Relaxed crystal structures

LiAlSe2 (Cmmm), relaxed in r2SCAN:
{"group": "Cmmm", "cell": {"a": 9.8, "b": 10.251, "c": 3.906}, "sites": [["Al", "4g", 0.1604, 0, 0], ["Li", "4j", 0, 0.3271, 0.5], ["Se", "4i", 0, 0.1758, 0], ["Se", "4h", 0.3044, 0, 0.5]]}

LiScSe2 (I-42d), relaxed in r2SCAN:
{"group": "I-42d", "cell": {"a": 5.985, "c": 11.829}, "sites": [["Li", "4a", 0, 0, 0], ["Sc", "4b", 0, 0, 0.5], ["Se", "8d", 0.2542, 0.25, 0.125]]}
